Relaxed surfaces of Al4Cr3Cd2Te12 (P-3m1)

Miller indices refer to the conventional cell with roughly a = 8.3 Å, c = 20.3 Å. A slab's termination, or an adsorbate's site, needn't be the most stable one. Unless it was free, the lattice is the bulk crystal's, which may come from another functional.

A (0001) slab (8 Al, 4 Cd, 6 Cr and 24 Te atoms, net moment 18.1 μB), relaxed in r2SCAN+rVV10 with the first 21 atoms held:
42
Lattice="8.2377 0 0 -4.1188 7.1341 0 0 0 33.5773" pbc="T T F"
Al 4.119 2.378 12.131
Al 0 0 12.969
Al 0 4.756 13.807
Te 0 2.234 14.709
Te 4.119 2.378 14.746
Te -2.184 6.017 14.709
Te 2.184 6.017 14.709
Cr 2.087 1.205 16.272
Cr 6.15 1.205 16.272
Cr 4.119 4.724 16.272
Te 0 0 17.618
Te 4.119 0.258 17.857
Te 2.283 3.438 17.857
Te 5.955 3.438 17.857
Cd 0 4.756 18.747
Al 4.119 2.378 19.663
Cd 0 0 20.396
Te 2.246 1.297 21.413
Te 5.992 1.297 21.413
Te 4.119 4.541 21.413
Te 0 4.756 21.551
Te -1.784 3.726 8.082
Te 1.784 3.726 8.082
Te 0 6.816 8.082
Te 0 0 8.289
Cd 4.119 2.378 8.431
Cr 0 2.404 9.67
Cr -2.037 5.932 9.67
Cr 2.037 5.932 9.67
Te 0 4.756 11.195
Te 1.919 1.108 11.258
Te 6.319 1.108 11.258
Te 4.119 4.918 11.258
Al 4.119 0.063 23.076
Al 2.114 3.535 23.076
Al 6.123 3.535 23.076
Te 4.119 2.378 24.594
Te 0 2.664 24.656
Te -1.812 5.802 24.656
Te 1.812 5.802 24.656
Cd 0 0 24.844
Al 0 4.756 26.708

A (01-11) slab (16 Al, 8 Cd, 12 Cr and 48 Te atoms, net moment 40 μB), relaxed in r2SCAN+rVV10 with the first 37 atoms held:
84
Lattice="8.2377 0 0 -4.1188 21.3404 0 0 0 28.455" pbc="T T F"
Cd 4.119 9.385 11.431
Cr 2.031 5.096 11.673
Cr 6.206 5.096 11.673
Al 0 15.826 11.669
Al 0 0.8 11.953
Te 0 6.905 12.036
Te -1.836 17.883 12.064
Te 1.836 17.883 12.064
Te 4.119 6.767 12.359
Cr 0 19.806 12.746
Te 0 11.268 13.286
Te 2.184 0.372 13.443
Te 6.054 0.372 13.443
Te 4.119 11.21 13.535
Cd 4.119 17.484 13.604
Al 4.119 2.385 13.914
Al -2.059 13.055 13.914
Al 2.059 13.055 13.914
Cd 0 8.626 14.223
Te 0 14.9 14.293
Te 2.184 4.398 14.385
Te 6.054 4.398 14.385
Te 4.119 14.842 14.541
Cr 4.119 6.304 15.081
Te 0 19.343 15.468
Te 2.283 8.227 15.763
Te 5.955 8.227 15.763
Te 4.119 19.205 15.791
Al 0 3.97 15.875
Al 4.119 10.284 16.158
Cr -2.087 21.015 16.154
Cr 2.087 21.015 16.154
Cd 0 16.725 16.397
Te 4.119 1.492 16.601
Te -2.246 12.295 16.592
Te 2.246 12.295 16.592
Te 0 1.505 16.749
Te 2.043 2.245 7.496
Te 6.195 2.245 7.496
Cr 0 4.267 8.34
Te 4.119 17.199 8.437
Al 0 1.479 8.851
Te 1.934 5.999 9.031
Te 6.304 5.999 9.031
Te 0 16.854 8.977
Al 4.119 1.744 9.094
Cr -1.999 18.621 9.458
Cr 1.999 18.621 9.458
Al 0 7.91 9.625
Te -1.884 9.931 9.637
Te 1.884 9.931 9.637
Te 4.119 20.438 9.938
Te 0 20.534 9.931
Cd 4.119 15.063 10.135
Al 0 11.472 10.661
Te 0 3.224 11.095
Te -1.857 13.797 11.177
Te 1.857 13.797 11.177
Te 4.119 3.3 11.266
Al 4.119 14.269 17.286
Te 4.119 5.501 17.776
Te -2.275 16.296 17.843
Te 2.275 16.296 17.843
Te 0 5.498 17.985
Cr 2.01 7.289 18.275
Cr 6.228 7.289 18.275
Cd 0 11.651 18.361
Al 4.119 18.29 18.529
Al 4.119 2.954 18.859
Te -2.313 20.341 18.859
Te 2.313 20.341 18.859
Te 0 8.943 19.177
Cd 4.119 11.113 19.314
Cr 0 1.088 19.416
Te 4.119 8.481 19.536
Cd 0 19.335 19.942
Te 4.119 13.684 20.045
Te 1.921 2.803 20.185
Te 6.317 2.803 20.185
Al -1.895 15.608 20.366
Al 1.895 15.608 20.366
Te 0 13.658 20.476
Te 4.119 17.126 21.131
Te 0 17.156 21.577

A (01-12) slab (16 Al, 8 Cd, 12 Cr and 48 Te atoms, net moment 38.8 μB), relaxed in r2SCAN+rVV10 with the first 24 atoms held:
84
Lattice="8.2377 0 0 0 24.6596 0 0 0 26.4554" pbc="T T F"
Cd 0 14.443 11.722
Cd 0 6.058 11.839
Al 0 22.591 11.773
Te 4.119 16.74 13.009
Te 4.119 3.837 13.098
Te 4.119 8.376 13.111
Te 4.119 12.144 13.089
Te 4.119 20.405 13.147
Te 4.119 0.074 13.169
Cr 2.087 1.997 13.243
Cr 6.15 1.997 13.243
Al 2.059 10.266 13.228
Al 6.178 10.266 13.228
Cr 2.031 18.535 13.213
Cr 6.206 18.535 13.213
Te 0 0.127 13.308
Te 0 12.156 13.345
Te 0 20.458 13.286
Te 0 3.792 13.447
Te 0 8.387 13.366
Te 0 16.694 13.357
Cd 4.119 14.474 14.616
Cd 4.119 6.089 14.733
Al 4.119 22.6 14.682
Te 0 4.391 6.925
Te 0 7.923 7.013
Te 0 12.769 7.217
Te 0 16.305 7.271
Te 4.119 4.251 7.419
Te 4.119 8.092 7.446
Te 4.119 12.586 7.5
Te 4.119 16.284 7.54
Cr 2.104 14.437 7.648
Cr 6.134 14.437 7.648
Al 2.055 6.192 7.664
Al 6.183 6.192 7.664
Cd 0 10.28 8.493
Cd 0 2.78 9.067
Al 0 17.644 9.399
Te 2.094 22.692 9.993
Te 6.144 22.692 9.993
Al 4.119 4.069 10.132
Al 4.119 8.28 10.168
Al 4.119 12.191 10.209
Te 2.276 6.135 10.32
Te 5.961 6.135 10.32
Te 2.343 14.386 10.28
Te 5.895 14.386 10.28
Cr 4.119 16.44 10.272
Te 2.175 10.253 10.416
Te 6.062 10.253 10.416
Te 2.234 18.507 10.418
Te 6.003 18.507 10.418
Cr 4.119 24.605 10.358
Te 2.273 2.003 10.474
Te 5.965 2.003 10.474
Al 4.119 21.133 10.63
Al 0 12.597 15.934
Al 0 16.149 15.923
Al 0 24.184 15.903
Te 1.882 2.012 16.04
Te 6.355 2.012 16.04
Te 1.791 18.483 16.038
Te 6.446 18.483 16.038
Cr 0 20.548 16.04
Te 1.853 10.349 16.083
Te 6.384 10.349 16.083
Cr 0 4.079 16.179
Te 1.787 6.135 16.205
Te 6.451 6.135 16.205
Al 0 8.305 16.22
Te 2.045 22.476 16.448
Te 6.193 22.476 16.448
Te 1.901 14.404 16.534
Te 6.337 14.404 16.534
Cd 4.119 19.996 16.483
Al 4.119 2.897 17.021
Cd 4.119 9.476 17.429
Te 0 4.203 18.92
Cr 2.006 6.048 18.854
Cr 6.232 6.048 18.854
Te 0 7.912 18.968
Te 4.119 4.18 19.189
Te 4.119 7.724 19.476

A (10-12) slab (16 Al, 8 Cd, 12 Cr and 48 Te atoms, net moment 40 μB), relaxed in r2SCAN+rVV10 with the first 35 atoms held:
84
Lattice="8.2377 0 0 0 24.6596 0 0 0 27.1866" pbc="T T F"
Al 0 4.074 11.488
Te 2.283 10.428 11.464
Te 5.955 10.428 11.464
Al 0 16.404 11.488
Te 2.283 22.38 11.512
Te 5.955 22.38 11.512
Cd 0 8.939 12.023
Te 0 13.692 12.303
Te 4.119 13.579 12.399
Cr 2.087 19.796 12.416
Cr 6.15 19.796 12.416
Te 0 1.496 12.574
Te 4.119 1.259 12.67
Cd 4.119 6.218 13.009
Cr 4.119 10.976 13.429
Te 1.935 17.177 13.406
Te 6.303 17.177 13.406
Al 4.119 23.24 13.421
Te 1.873 4.639 13.478
Te 6.364 4.639 13.478
Al 4.119 15.712 13.912
Te 4.119 20.54 14.105
Te 0 20.196 14.178
Al 2.059 2.01 14.397
Al 6.178 2.01 14.397
Te 4.119 8.484 14.616
Te 0 8.14 14.689
Al 0 12.969 14.882
Te 2.246 24.041 15.316
Te 5.992 24.041 15.316
Al 0 5.441 15.373
Te 2.184 11.503 15.388
Te 6.054 11.503 15.388
Cr 0 17.704 15.365
Cd 0 22.462 15.785
Te 2.256 8.442 7.5
Te 5.982 8.442 7.5
Cd 0 9.808 8.36
Te 4.119 12.347 8.731
Te 0 12.49 8.773
Al 2.085 6.35 9.052
Al 6.153 6.35 9.052
Te 1.822 3.713 9.23
Te 6.415 3.713 9.23
Al 4.119 9.738 9.368
Te 1.907 15.595 9.586
Te 6.331 15.595 9.586
Cr 4.119 21.503 9.732
Te 4.119 7.142 10.484
Cr 2.057 12.994 10.525
Cr 6.181 12.994 10.525
Cd 4.119 3.107 10.579
Te 0 6.652 10.623
Al 4.119 16.317 10.708
Te 4.119 18.99 10.667
Te 0 19.068 10.742
Cd 0 23.735 11.394
Te 0 2.734 16.157
Te 4.119 2.362 16.398
Cr 2.055 8.979 16.385
Cr 6.183 8.979 16.385
Te 4.119 14.949 16.476
Te 0 15.051 16.465
Te 2.098 18.31 17.037
Te 6.14 18.31 17.037
Cd 4.119 20.457 16.974
Al 4.119 24.308 17.118
Cd 4.119 4.951 17.273
Te 1.831 6.377 17.333
Te 6.407 6.377 17.333
Al 4.119 12.337 17.526
Te 4.119 9.682 18.102
Te 0 9.86 18.093
Al 0 12.582 18.234
Cr 2.125 15.83 18.235
Cr 6.113 15.83 18.235
Al 0 19.059 18.439
Te 0 21.647 18.549
Te 4.119 22.5 18.87
Cr 0 7.354 19.056
Te 2.229 13.264 19.339
Te 6.009 13.264 19.339
Te 4.119 16.604 19.802
Te 0 16.762 19.847
